Relaxed structures from a DFT study of a free-standing (100) film of 5 cation layers cut from θ (C2/m) Al2O3; indexed on a 11.8 × 2.9 × 5.6 Å cell, bare

They can include metastable forms, forms that only their symmetry keeps from distorting, and reference structures, such as a clean host or a free molecule. Many lattices were held, and may come from another functional. Learned potentials proposed many of the starting structures, and made any amorphous part.

A film (10 Al and 15 O atoms), relaxed in r2SCAN+rVV10:
25
Lattice="2.9037 0 0 0 5.6099 0 0 0 27.4" pbc="T T F"
O 1.449 3.79 7.011
Al 2.901 4.086 7.79
O 2.901 0.176 8.517
Al 1.449 1.29 8.857
O 2.901 2.589 8.999
O 1.449 1.371 10.738
Al 2.901 2.791 10.883
O 1.449 3.955 10.885
Al 1.449 5.49 11.719
O 2.901 5.542 12.69
O 2.901 2.634 12.763
Al 1.449 2.681 13.753
Al 2.901 5.424 14.541
O 1.449 4.232 14.582
O 1.449 1.157 14.705
O 2.901 5.594 16.462
O 2.901 2.49 16.578
Al 1.449 1.326 16.656
Al 2.9 4.051 17.35
O 1.449 4.089 18.317
O 1.449 1.23 18.539
Al 2.9 1.248 19.551
Al 1.449 4.063 20.133
O 2.9 2.838 20.364
O 2.901 5.281 20.389
